Relaxed structures from a DFT study of an O vacancy near the interface of amorphous HfO2 on amorphous In3GaZn2O8

They can include metastable forms and reference structures, such as a clean host or a free molecule. Learned potentials proposed many of the starting structures, and made any amorphous part.

A periodic cell (Ga20Hf80In60O319Zn40, charge +2), relaxed in HSE06:
519
Lattice="11 11 0 -11 11 0 0 0 26.6804" pbc="T T T"
In 1.675 20.249 0.221
O 4.315 5.76 0.322
In 1.713 9.249 0.296
O 4.339 16.754 0.31
O -6 11.044 0.542
O 5.02 11.035 0.561
O -7.558 8.281 0.694
O 3.473 8.286 0.714
Ga 0.827 4.058 0.76
Ga 0.793 15.096 0.775
O -0.503 5.375 0.892
O -0.519 16.405 0.929
In -1.38 1.804 0.96
In -1.396 12.832 0.953
O 0.431 7.756 1.104
Zn -5.965 12.904 1.109
Zn 5.049 12.903 1.131
O 0.392 18.782 1.095
O -3.989 5.334 1.45
Zn -4.101 7.43 1.437
O -3.554 9.653 1.447
O -3.994 16.309 1.441
O -2.136 7.356 1.536
Zn 6.895 7.398 1.455
O 7.408 9.677 1.488
O -2.156 18.363 1.571
In -1.393 9.398 1.796
In -1.409 20.407 1.784
O 0.587 2.579 1.922
In -6.2 9.52 1.948
O 0.683 10.196 1.917
In -9.114 11.934 1.947
O 0.565 13.598 1.911
O 0.68 21.207 1.887
O 1.931 5.053 1.971
In 4.836 9.516 1.979
In 1.852 11.947 2.003
O 1.92 16.066 1.989
In 3.658 6.514 2.105
In 3.646 17.523 2.084
In -2.107 5.273 2.337
Zn -3.809 11.402 2.255
Zn 7.196 11.415 2.323
Ga 0.738 6.451 2.408
O -7.457 13.152 2.439
O 3.53 13.157 2.442
In -2.121 16.278 2.352
Ga 0.717 17.475 2.398
O -1.781 11.413 2.477
O 9.217 11.413 2.495
O -4.566 13.284 2.498
O 6.418 13.292 2.542
Zn -5.066 15.13 2.479
Zn 5.95 15.148 2.49
O -5.647 7.637 2.746
O -1.841 3.211 2.77
O 5.361 7.625 2.778
O -1.847 14.216 2.775
O -7.91 10.413 2.933
O 3.088 10.404 2.949
Zn 3.01 3.813 3.278
O 2.122 7.348 3.272
Zn 3.012 14.828 3.288
O 2.108 18.368 3.253
O 4.59 5.036 3.46
O -5.24 10.703 3.526
O 4.588 16.05 3.451
O -0.521 5.985 3.644
O 5.752 10.702 3.57
In 1.531 9.229 3.738
O -0.511 16.968 3.66
In 1.506 20.252 3.69
Zn -6.793 11.844 3.843
Zn 4.207 11.856 3.841
O -0.744 9.102 3.896
O -0.764 20.097 3.88
In -0.01 3.334 3.999
Zn -3.247 13.416 3.956
Zn 7.768 13.441 3.981
In -0.013 14.386 3.993
O -3.112 5.627 4.235
O -3.107 16.638 4.241
O 0.647 1.266 4.307
O 0.661 12.293 4.283
In -1.062 11.13 4.51
In 9.923 11.11 4.532
In -5.257 6.593 4.658
In 5.751 6.583 4.671
In -1.786 7.391 4.666
In -1.781 18.391 4.673
O 1.831 3.979 4.761
O -3.741 8.104 4.841
O 1.842 14.958 4.792
O 7.259 8.098 4.894
O -2.996 11.671 4.941
O 7.991 11.677 4.956
In -4.383 9.944 5.306
In 6.613 9.938 5.343
O -7.538 12.32 5.503
O 3.456 12.326 5.5
O -1.205 3.671 5.64
O -1.193 14.688 5.649
O 3.831 6.889 5.718
O -9.171 9.302 5.739
O -3.926 14.085 5.67
O 7.062 14.101 5.691
O 3.811 17.907 5.675
O 1.844 9.216 5.793
Ga -2.907 15.648 5.842
Ga -2.913 4.662 5.85
In 2.601 5.234 6.215
In -9.481 12.104 6.246
In 1.515 12.199 6.242
In 2.596 16.261 6.226
O -4.687 5.527 6.348
O -6.273 9.707 6.311
O -4.687 16.485 6.332
O 4.722 9.709 6.351
O -1.127 7.923 6.547
Ga -7.666 8.473 6.508
O -0.334 11.047 6.517
O 10.634 11.017 6.535
Ga 3.365 8.441 6.573
O -1.099 18.912 6.55
Zn -5.497 14.578 6.85
Ga -6.752 11.402 6.905
Ga 4.237 11.413 6.902
In -3.376 12.422 6.945
Zn 5.506 14.603 6.872
Zn 0.279 9.176 6.957
In 7.615 12.431 6.959
Zn 0.311 20.161 6.98
O -3.566 10.356 7.191
O 7.419 10.368 7.224
O -5.434 12.562 7.39
O 5.553 12.57 7.403
O 3.828 4.222 7.485
O -2.182 5.301 7.45
O 1.018 5.504 7.473
O 3.829 15.25 7.498
O -2.204 16.311 7.456
O 1.015 16.511 7.489
In -0.429 3.955 7.657
In -0.433 14.98 7.667
O 0.844 2.235 7.912
Ga -1.847 7.03 7.938
O -8.271 11.276 7.908
O 2.717 11.319 7.908
O 0.847 13.266 7.936
Ga -1.836 18.04 7.945
O -1.928 2.3 8.082
O -1.92 13.302 8.065
Zn -4.565 17.021 8.137
Zn -4.628 6.055 8.167
O 2.817 19.106 8.245
O 2.929 8.088 8.359
In -0.693 11.58 8.559
In 10.31 11.572 8.569
O -3.451 7.545 8.743
O 7.555 7.555 8.746
O -4.649 15.058 8.797
O 6.344 15.08 8.807
O 0.49 9.752 8.855
O 0.474 20.753 8.871
Zn 1.453 6.691 8.966
Zn 1.482 17.716 8.979
In -3.96 9.65 9.07
In 7.038 9.661 9.103
O -0.573 7.024 9.28
Zn -8.862 12.92 9.347
O -0.584 18.01 9.301
Zn -5.569 12.306 9.4
Zn 5.42 12.316 9.405
Zn 2.141 12.965 9.373
In 4.331 4.431 9.52
In -8.376 9.78 9.521
In 2.595 9.85 9.495
In 4.322 15.465 9.536
O -5.974 10.377 9.566
O 4.983 10.38 9.604
O -1.948 10.04 9.714
O 7.282 12.244 9.744
O -3.703 12.252 9.725
In -2.971 14.342 9.748
In -2.97 3.358 9.751
O -0.953 4.233 9.786
O -5.721 6.418 9.827
O 5.31 6.393 9.751
O 9.037 10.034 9.756
O -0.963 15.227 9.795
O -7.006 13.433 9.881
O 3.999 13.457 9.908
O 2.692 5.639 10.222
Ga -0.487 8.795 10.25
O 2.674 16.643 10.247
Ga -0.492 19.792 10.264
O -0.562 1.195 10.52
O -0.566 12.193 10.516
O 1.389 8.009 10.701
O -8.678 11.435 10.737
O 1.337 19.024 10.715
Ga -1.18 5.901 10.771
In 3.78 7.303 10.793
O 2.342 11.453 10.77
Ga -1.199 16.891 10.783
In 7.003 7.033 10.964
In -3.98 7.057 10.976
O -4.327 9.076 11.146
In 3.784 18.181 11.122
O 1.664 2.963 11.17
O -2.973 5.273 11.153
O 6.609 9.043 11.162
In -2.476 11.566 11.235
In 8.542 11.589 11.248
O 1.662 13.951 11.204
O -2.994 16.252 11.165
O -1.812 7.662 11.316
O -1.846 18.644 11.333
O -7.409 9.144 11.543
Ga -5.816 10.124 11.526
Ga 5.147 10.127 11.545
In -0.365 3.03 11.579
O 3.567 9.125 11.64
In -0.377 14.019 11.577
O -2.461 2.711 11.774
Zn -10.233 11.367 11.841
Zn 0.756 11.382 11.826
O -2.461 13.689 11.777
In -7.43 12.903 11.915
In 3.592 12.915 11.944
O -0.159 9.677 12.042
In 2.067 4.784 12.079
O -0.078 5.254 12.142
O -6.945 15.045 12.093
O 4.058 15.049 12.127
In 2.048 15.78 12.103
O -0.197 20.67 12.093
O -5.563 11.872 12.224
O -0.126 16.214 12.178
O 5.451 11.857 12.252
O -5.578 6.748 12.536
O 5.301 6.76 12.466
In 1.394 8.359 12.773
In 1.334 19.309 12.783
Zn -2.903 4.245 12.893
Zn -2.926 15.198 12.9
O -2.906 10.7 13.02
O 8.067 10.682 13.012
In -1.85 8.806 13.067
In -1.873 19.77 13.087
O -0.146 1.503 13.154
Ga 4.995 5.098 13.217
O -0.109 12.502 13.178
O 2.616 17.578 13.16
Ga 5.004 16.096 13.252
O 2.322 6.499 13.379
O -8.378 12.01 13.558
O 2.719 12.027 13.642
O -5.749 9.85 13.667
O 5.236 9.857 13.747
O -4.585 15.125 13.779
O 6.439 15.115 13.793
O -0.271 7.583 13.875
Zn 5.849 8.014 13.889
O -0.292 18.478 13.865
O 1.251 3.919 13.951
Zn -5.108 8.041 13.975
O 1.266 14.944 13.956
O 7.713 7.747 14.118
O -3.248 7.765 14.086
Hf -4.588 11.398 14.21
Hf 6.424 11.377 14.194
Hf 0.108 5.675 14.321
Zn -7.588 10.365 14.268
O -1.708 4.706 14.35
Zn 3.412 10.364 14.414
O -1.815 15.629 14.441
Hf -0.017 16.576 14.377
O -8.716 8.758 14.618
Hf 1.218 2.042 14.693
O 2.264 8.787 14.706
Zn 9.842 11.722 14.663
Zn -1.143 11.756 14.736
Hf 1.248 13.056 14.683
O 4.339 5.291 14.964
O 4.356 16.293 15.001
O -5.753 12.92 15.084
O 5.322 12.911 15.132
Hf 3.128 6.933 15.319
Hf 3.16 18.001 15.331
O -2.856 11.441 15.396
O 8.16 11.385 15.397
O -10.506 10.959 15.466
O 0.6 11.014 15.451
Zn -2.725 17.657 15.538
Zn -2.653 6.778 15.556
O 4.887 7.954 15.621
O -0.576 2.443 15.652
O -6.075 7.961 15.677
O -0.502 13.479 15.669
Hf -5.162 14.873 15.743
Hf 5.864 14.959 15.753
O 1.506 16.896 15.805
O 1.535 5.884 15.915
O -0.93 6.02 16.23
O -7.784 10.704 16.215
O -5.059 10.766 16.188
O -8.516 13.369 16.238
Hf -1.654 3.973 16.321
O 5.984 10.755 16.295
O 2.524 13.355 16.269
O 7.582 13.884 16.32
O -0.984 16.965 16.287
O -3.997 5.485 16.38
O -3.487 13.799 16.374
O -4.05 16.446 16.39
O 3.272 10.631 16.457
Hf -1.729 14.865 16.451
Hf 1.403 9.737 16.704
Hf -9.518 9.757 16.694
Hf -6.637 12.211 16.831
Hf 4.382 12.267 16.839
O -3.304 7.942 17.081
O 7.613 8.012 17.086
Hf 5.806 8.849 17.111
Hf -5.147 8.923 17.201
Hf 7.738 12.063 17.213
O 2.515 18.788 17.245
O 2.562 7.854 17.332
Hf -3.189 11.9 17.322
O -0.143 19.313 17.332
O -0.146 8.318 17.402
O -6.275 14.407 17.352
O 4.763 14.388 17.354
O 0.136 4.107 17.562
O 0.147 15.112 17.631
Hf 0.724 17.402 17.632
Hf 0.631 6.418 17.675
O -1.464 10.695 17.676
Hf 2.008 3.32 17.929
Hf 2.003 14.29 17.946
O -2.32 4.576 18.156
O -2.382 15.63 18.231
O 5.245 7.255 18.297
O -5.053 12.256 18.314
O 5.996 12.263 18.329
O -1.73 13.069 18.274
O -1.76 1.808 18.398
Hf -3.848 6.014 18.359
O -5.629 7.379 18.45
Hf -1.935 8.836 18.368
O 8.33 10.388 18.355
O -9.531 10.618 18.441
Hf -3.993 16.933 18.372
Hf -1.835 19.538 18.352
O -6.455 9.873 18.506
O -3.736 10.04 18.536
O 1.392 10.63 18.529
O -7.642 12.881 18.645
O 2.184 5.194 18.738
O 3.422 12.893 18.718
O 2.2 16.165 18.706
O 5.089 9.717 18.901
O 0.935 13.095 19.137
Hf 3.564 8.046 19.242
O 0.925 2.297 19.261
Hf -0.463 11.547 19.259
Hf -0.906 3.644 19.413
Hf -7.331 8.17 19.423
O -5.006 15.755 19.449
O 6.068 15.784 19.359
O -0.305 5.848 19.491
O -2.586 7.179 19.494
Hf -5.798 13.936 19.457
Hf 5.245 14.038 19.465
Hf -0.96 14.675 19.453
O -0.32 16.953 19.487
O -2.733 18.126 19.49
O 1.497 7.719 19.758
O 1.569 18.739 19.784
Hf 9.644 11.393 19.878
O -0.942 9.519 20.019
Hf -5.137 10.733 20.033
Hf -8.701 11.717 19.984
O -0.935 20.25 19.977
Hf 2.581 11.641 20.128
Hf 6.122 11.028 20.217
O -4.199 13.35 20.515
O 6.799 13.255 20.536
O -2.36 4.513 20.623
O 3.71 6.638 20.614
Hf 1.553 16.806 20.639
O 3.667 17.532 20.625
Hf 1.527 5.779 20.652
O 3.051 9.635 20.691
O -6.543 12.055 20.69
O -1.109 12.901 20.731
O -8.363 9.808 20.826
O 4.551 12.053 20.807
O -2.271 15.489 20.762
O -1.34 2.135 20.922
O -6.005 9.045 20.897
O 8.045 10.87 20.997
O 0.77 11.134 21.027
O -10.602 11.204 20.961
O 0.499 15.013 21.001
O 0.392 4.095 21.121
Hf -1.664 6.289 21.148
O -6.758 14.69 21.136
Hf 0.76 9.057 21.223
O 4.327 14.707 21.15
Hf -1.699 17.351 21.182
Hf 0.701 20.069 21.236
O -3.724 10.566 21.398
O -8.768 12.896 21.749
O 2.334 12.97 21.694
O 5.91 9.713 21.779
O 0.137 7.002 21.879
O 0.118 17.977 21.896
Hf -3.418 3.442 21.987
Hf -3.554 14.446 21.977
Hf 0.316 2.224 22.15
O -2.904 7.571 22.097
Hf 0.374 13.171 22.091
O -3.006 18.62 22.082
Hf 4.41 5.486 22.212
Hf 4.431 16.539 22.234
O -4.552 5.156 22.399
O -4.583 16.177 22.41
O 2.302 5.686 22.511
O 2.282 16.659 22.524
Hf -7.151 9.186 22.609
Hf 7.933 9.542 22.624
Hf -6.9 13.133 22.632
Hf 4.041 9.22 22.692
Hf -2.764 9.496 22.661
Hf 4.138 13.222 22.716
O 2.044 8.6 22.796
O -0.732 9.403 22.79
O -0.962 20.408 22.753
O 1.921 19.574 22.872
O -2.11 5.282 23.032
O -6.785 11.055 23.128
O -2.111 16.419 23.074
O 4.844 7.369 23.229
O 4.006 11.149 23.204
O 6.196 13.345 23.222
O -6.235 7.396 23.252
O -4.84 13.338 23.25
O -2.156 13.643 23.279
O -2.148 2.636 23.398
O 4.03 4.054 23.621
O 4.054 15.103 23.637
O 0.519 0.683 23.708
O 0.62 11.714 23.728
Hf -3.685 6.543 23.793
Hf 1.383 6.915 23.82
O 0.396 14.275 23.812
Hf -3.745 17.576 23.809
Hf 1.338 17.85 23.84
O 0.421 3.273 23.863
O -2.376 10.905 24.23
O 8.48 10.917 24.212
O -3.671 8.601 24.261
O 7.231 8.611 24.309
Hf -1.307 4.247 24.637
O -7.825 12.819 24.553
Hf -1.331 15.238 24.568
Hf -0.61 21.233 24.619
Hf -0.469 10.27 24.684
Hf -3.49 12.695 24.667
Hf 7.475 12.74 24.743
O 3.216 12.967 24.66
O -7.27 9.221 24.849
O 3.838 9.225 24.829
O -0.028 5.941 24.893
O -4.864 11.162 24.947
O -0.065 16.901 24.933
O -5.21 5.845 24.992
O 5.757 5.811 25.015
O 2.831 6.326 25.024
O 6.07 11.221 24.959
O 2.808 17.303 25.047
O 0.638 8.542 25.23
O 0.516 19.507 25.212
Hf 1.135 1.856 25.28
Hf -6.876 11.134 25.276
Hf 4.075 11.181 25.315
Hf 1.132 12.947 25.287
O -2.509 6.174 25.438
O -2.999 14.494 25.494
O -2.581 17.194 25.479
O -2.984 3.526 25.579
Hf 3.818 4.327 25.589
Hf -6.512 7.399 25.575
Hf 4.51 7.388 25.61
Hf 3.811 15.31 25.608
Hf -3.681 9.873 26.055
Hf 7.247 9.905 26.095
O -0.213 0.532 26.166
O -0.418 3.09 26.226
O -1.67 9.144 26.195
O -0.176 11.594 26.189
O -0.443 14.141 26.209
O -1.762 20.151 26.2
O 2.141 3.496 26.276
Zn -4.298 4.706 26.341
O 2.109 14.558 26.3
Zn -4.273 15.67 26.326
Hf -0.939 7.121 26.358
O -5.761 14.175 26.374
O 5.263 14.17 26.384
Hf -0.994 18.124 26.355
O -4.967 8.319 26.547
O -8.658 11.303 26.499
O 2.344 11.308 26.525
O 6.026 8.305 26.608
O -3.059 11.949 26.621
O 7.918 11.952 26.651
